Relaxed surfaces of Lu2Mn2O7 (Fd-3m)

Miller indices refer to the conventional cell with roughly a = 9.8 Å. A slab's termination, or an adsorbate's site, needn't be the most stable one. Unless it was free, the lattice is the bulk crystal's, which may come from another functional.

A (111) slab (8 Lu, 8 Mn and 28 O atoms, net moment 24 μB), relaxed in r2SCAN+U with the first 19 atoms held:
44
Lattice="6.9376 0 0 -3.4688 6.0082 0 0 0 25.153" pbc="T T F"
O 1.734 3.004 10.2
Lu 0 2.003 10.908
Lu 3.469 2.003 10.908
Mn -1.734 5.007 10.908
Lu 1.734 5.007 10.908
O 5.203 1.001 11.616
O 1.734 0.645 11.868
O -0.309 4.184 11.868
O 3.778 4.184 11.868
O 0.309 2.181 13.285
O 3.16 2.181 13.285
O 1.734 4.65 13.285
Mn 1.734 1.001 13.74
Lu 5.203 1.001 13.74
Mn 0 4.005 13.74
Mn 3.469 4.005 13.74
O -1.734 3.361 14.196
O -3.16 5.83 14.196
O -0.309 5.83 14.196
O 1.734 0.634 7.549
O -0.318 4.189 7.549
O 3.787 4.189 7.549
Lu 1.734 3.004 8.036
Mn -1.734 3.075 8.113
Mn -3.407 5.973 8.113
Mn -0.062 5.973 8.113
O -0.289 1.836 8.419
O 3.758 1.836 8.419
O 1.734 5.341 8.419
O -1.734 3.341 9.98
O -3.177 5.84 9.98
O -0.292 5.84 9.98
O 1.734 1.356 15.579
O 0.307 3.828 15.579
O 3.162 3.828 15.579
O 5.203 1.001 15.841
Lu -1.734 3.052 16.533
Lu -3.427 5.984 16.533
Lu -0.041 5.984 16.533
Mn 1.734 3.004 16.658
O -1.734 5.007 17.309
O 0.251 2.147 17.436
O 3.218 2.147 17.436
O 1.734 4.717 17.436

A (211) slab (24 Lu, 24 Mn and 84 O atoms, net moment 72 μB), relaxed in r2SCAN+U:
132
Lattice="6.9376 0 0 0 16.9937 0 0 0 27.2564" pbc="T T F"
O 0.461 14.535 7.415
O 3.303 14.352 7.547
Lu 6.658 8.86 7.982
O 0.416 10.882 7.973
O 2.455 11.893 8.013
Mn 0.425 16.101 8.285
O 5.213 3.744 8.428
O 1.374 7.763 8.434
Mn 1.942 13.662 8.44
O 1.767 3.655 8.52
Lu 5.148 13.978 8.52
O 5.658 16.176 8.487
Mn 5.223 5.525 8.875
Lu 1.737 5.714 8.941
O 5.269 7.442 8.899
O 5.115 11.819 9.041
O 0.584 0.764 9.152
O 3.27 0.628 9.457
O 0.369 13.152 9.536
Lu 0.066 2.906 9.602
Lu 3.463 2.853 9.567
O 1.423 15.433 9.634
Mn 3.393 11.448 9.713
Mn 6.883 11.382 9.664
O 6.806 5.24 9.785
O 3.62 5.302 9.784
O 3.772 9.564 9.774
O 3.103 13.322 9.827
O 6.583 9.492 9.944
O 1.691 10.909 10.372
Mn 1.819 0.165 10.501
Lu 1.893 8.637 10.463
O 5.265 2.098 10.624
Mn 5.131 8.498 10.614
O 5.196 14.773 10.585
Lu 5.028 16.956 10.579
O 1.767 1.944 10.982
O 1.719 6.218 11.091
O 3.736 7.557 11.386
O 6.516 7.509 11.457
O 3.786 11.738 11.534
O 6.589 11.797 11.512
Lu 0.058 14.22 11.527
Mn 3.451 5.706 11.66
Mn 6.928 5.697 11.668
O 0.319 16.553 11.711
O 0.336 3.83 11.809
O 3.171 3.822 11.791
Lu 3.646 14.093 11.848
O 3.101 16.422 11.759
O 5.188 5.19 12.215
O 5.153 9.439 12.28
Lu 5.172 2.786 12.608
Mn 1.759 2.85 12.603
O 1.719 9.175 12.557
Lu 1.667 11.329 12.627
Mn 5.207 11.301 12.649
O 1.746 13.483 12.612
O 5.177 0.424 12.972
O 5.254 13.176 13.038
O 0.316 1.867 13.373
O 3.162 1.856 13.449
O 0.268 6.136 13.441
O 3.18 6.178 13.443
Lu 6.888 8.45 13.539
Mn 6.927 0.004 13.573
Lu 3.419 8.543 13.717
Mn 3.458 16.99 13.684
O 6.649 10.816 13.814
O 3.737 10.858 13.816
O 6.631 15.138 13.807
O 3.785 15.127 13.883
O 1.785 3.817 14.218
O 1.708 16.57 14.284
O 5.214 3.511 14.645
Mn 1.738 5.693 14.608
Lu 5.136 5.665 14.629
Lu 1.704 14.207 14.648
O 5.187 7.819 14.699
Mn 5.228 14.143 14.654
O 1.684 7.555 14.976
O 1.719 11.804 15.041
Lu 0.177 2.901 15.409
O 3.805 13.164 15.448
O 3.788 0.44 15.546
O 6.569 0.572 15.497
O 6.64 13.172 15.466
Mn 3.459 11.297 15.588
Mn 6.92 11.288 15.596
Lu 3.527 2.774 15.729
O 3.12 5.196 15.745
O 0.318 5.256 15.722
O 3.047 9.484 15.8
O 0.267 9.437 15.87
O 5.188 10.776 16.165
O 5.236 15.049 16.274
Mn 1.662 8.496 16.643
O 1.796 14.896 16.632
Lu 1.559 0.038 16.678
O 1.727 2.221 16.672
Lu 5.361 8.357 16.794
Mn 5.287 16.828 16.755
O 5.16 6.085 16.884
O 3.114 7.502 17.313
O 6.571 3.672 17.429
Mn 6.862 5.545 17.543
O 0.303 7.43 17.482
O 0.152 11.692 17.473
O 3.337 11.754 17.472
O 4.891 1.561 17.623
Mn 3.414 5.612 17.592
O 3.838 3.842 17.72
Lu 3.534 14.088 17.655
Lu 6.931 14.141 17.689
O 6.738 16.366 17.799
O 4.052 16.23 18.105
O 1.646 5.175 18.216
Lu 5.206 11.279 18.315
O 1.8 9.552 18.358
Mn 1.755 11.469 18.381
Lu 1.679 3.016 18.737
O 5.236 13.339 18.737
O 2.19 0.818 18.769
Mn 5.411 3.332 18.817
O 4.843 9.231 18.823
O 1.744 13.25 18.829
Mn 3.894 0.893 18.972
O 5.924 5.101 19.244
O 3.885 6.112 19.284
Lu 3.19 8.133 19.274
O 6.772 2.642 19.709
O 3.93 2.458 19.841

A (331) slab (20 Lu, 20 Mn and 70 O atoms, net moment 60 μB), relaxed in r2SCAN+U with the first 42 atoms held:
110
Lattice="6.9376 0 0 3.4688 15.1203 0 0 0 26.3326" pbc="T T F"
O 1.734 6.339 11.197
Mn 3.469 5.571 11.378
Mn 6.938 5.571 11.378
Lu 5.203 13.131 11.378
Mn 8.672 13.131 11.378
O 5.203 4.802 11.559
O 3.16 12.008 11.96
O 7.247 12.008 11.96
O 1.734 2.415 12.122
O 5.203 1.99 12.222
Lu 3.469 0.796 12.503
Lu 6.938 0.796 12.503
O 3.778 7.091 12.484
O 6.629 7.091 12.484
Mn 5.203 8.356 12.503
Lu 8.672 8.356 12.503
O 3.778 9.621 12.523
O 6.629 9.621 12.523
O 5.203 14.722 12.785
O 8.672 14.297 12.885
O 3.16 4.704 13.047
O 7.247 4.704 13.047
O 5.203 11.91 13.448
Mn 1.734 3.581 13.629
Lu 5.203 3.581 13.629
Mn 3.469 11.141 13.629
Mn 6.938 11.141 13.629
O 8.672 10.373 13.81
O 3.16 2.458 14.211
O 7.247 2.458 14.211
O 5.203 7.985 14.373
O 1.734 7.56 14.473
O 3.16 12.662 14.735
O 7.247 12.662 14.735
O 3.778 0.071 14.774
O 6.629 0.071 14.774
Lu 3.469 6.366 14.754
Lu 6.938 6.366 14.754
Lu 5.203 13.927 14.754
Mn 8.672 13.927 14.754
O 5.203 5.173 15.036
O 1.734 4.747 15.136
O 1.734 5.948 7.657
O 5.203 6.285 7.673
O 3.214 11.279 7.943
O 7.193 11.279 7.943
Lu 5.203 12.553 8.018
O 7.265 13.722 8.013
O 10.079 13.722 8.013
Mn 8.672 12.339 8.126
O 5.203 3.595 8.213
Lu 3.44 4.803 8.225
Lu 6.967 4.803 8.225
O 1.734 3.239 8.376
O 3.715 8.591 8.55
O 6.691 8.591 8.55
O 5.203 0.662 9.037
Mn 5.203 7.573 9.027
Lu 1.734 7.496 9.079
O 5.203 14.412 9.24
Mn 7.004 15.052 9.222
Mn 10.34 15.052 9.222
O 3.77 6.405 9.734
O 6.636 6.405 9.734
O 5.203 11.621 9.868
O 8.672 11.955 9.893
Lu 3.508 10.231 10.004
Lu 6.899 10.231 10.004
Lu 5.203 2.709 10.124
O 3.166 1.51 10.189
O 7.24 1.51 10.189
Mn 1.734 2.804 10.171
O 3.173 4.025 10.309
O 7.233 4.025 10.309
O 8.672 9.165 10.509
O 5.203 8.755 10.605
O 7.214 14.243 10.82
O 10.13 14.243 10.82
O 3.774 10.283 15.287
O 6.633 10.283 15.287
O 5.203 2.362 15.736
Lu 8.672 9.308 15.821
Mn 3.48 1.553 15.925
Mn 6.926 1.553 15.925
Mn 5.203 9.268 15.935
O 1.734 0.81 16.077
O 3.69 8.104 16.505
O 6.717 8.104 16.505
O 8.672 13.456 16.567
O 5.203 13.197 16.72
Mn 1.734 4.254 16.855
O 3.134 3.09 16.999
O 7.272 3.09 16.999
Lu 5.203 4.226 16.972
O 3.212 5.491 17.063
O 7.194 5.491 17.063
Lu 3.464 11.915 17.073
Lu 6.942 11.915 17.073
O 8.672 10.729 17.343
O 5.203 10.456 17.388
O 3.813 0.639 17.522
O 6.593 0.639 17.522
Mn 3.462 7.076 18.017
Mn 6.945 7.076 18.017
Mn 8.672 14.503 18.005
Lu 5.203 14.786 18.012
O 5.203 6.548 18.402
O 1.734 7.457 18.46
O 3.234 13.547 18.631
O 7.172 13.547 18.631

A (110) slab (12 Lu, 12 Mn and 42 O atoms, net moment 36 μB), relaxed in r2SCAN+U with the first 22 atoms held:
66
Lattice="6.9376 0 0 0 9.8113 0 0 0 24.221" pbc="T T F"
Lu 0 0 11.089
Lu 3.469 0 11.089
O 5.203 1.226 11.089
O 1.734 1.663 11.089
O 5.203 4.116 11.089
Mn 0 4.906 11.089
Mn 3.469 4.906 11.089
O 1.734 5.695 11.089
O 5.203 8.148 11.089
O 1.734 8.585 11.089
O 0.309 3.679 12.514
O 3.16 3.679 12.514
O 3.778 6.132 12.514
O 6.629 6.132 12.514
Mn 1.734 2.453 12.823
Lu 5.203 2.453 12.823
Lu 1.734 7.358 12.823
Mn 5.203 7.358 12.823
O 0.309 1.226 13.132
O 3.16 1.226 13.132
O 3.778 8.585 13.132
O 6.629 8.585 13.132
O 5.203 0.34 7.299
O 1.734 9.471 7.299
O 1.734 3.341 7.621
O 5.203 3.666 7.567
O 1.734 6.145 7.567
O 5.203 6.471 7.621
Mn 0 0 7.737
Mn 3.469 0 7.737
Lu 0 4.906 7.794
Lu 3.469 4.906 7.794
O 0.227 1.298 8.999
O 3.242 1.298 8.999
O 3.696 8.513 8.999
O 6.711 8.513 8.999
Mn 1.734 2.538 9.27
Lu 5.203 2.559 9.342
Lu 1.734 7.252 9.342
Mn 5.203 7.273 9.27
O 0.298 3.687 9.668
O 3.171 3.687 9.668
O 3.767 6.124 9.668
O 6.64 6.124 9.668
Mn 0 0 14.587
Mn 3.469 0 14.587
O 5.203 0.786 14.551
O 1.734 3.343 14.55
O 5.203 6.469 14.55
O 1.734 9.026 14.551
O 5.203 3.606 14.651
O 1.734 6.206 14.651
Lu 0 4.906 14.87
Lu 3.469 4.906 14.87
O 0.349 1.224 15.959
O 3.12 1.224 15.959
O 3.817 8.587 15.959
O 6.589 8.587 15.959
Lu 5.203 2.228 16.216
Mn 1.734 2.527 16.154
Mn 5.203 7.284 16.154
Lu 1.734 7.583 16.216
O 0.243 3.534 16.619
O 3.226 3.534 16.619
O 3.711 6.277 16.619
O 6.695 6.277 16.619
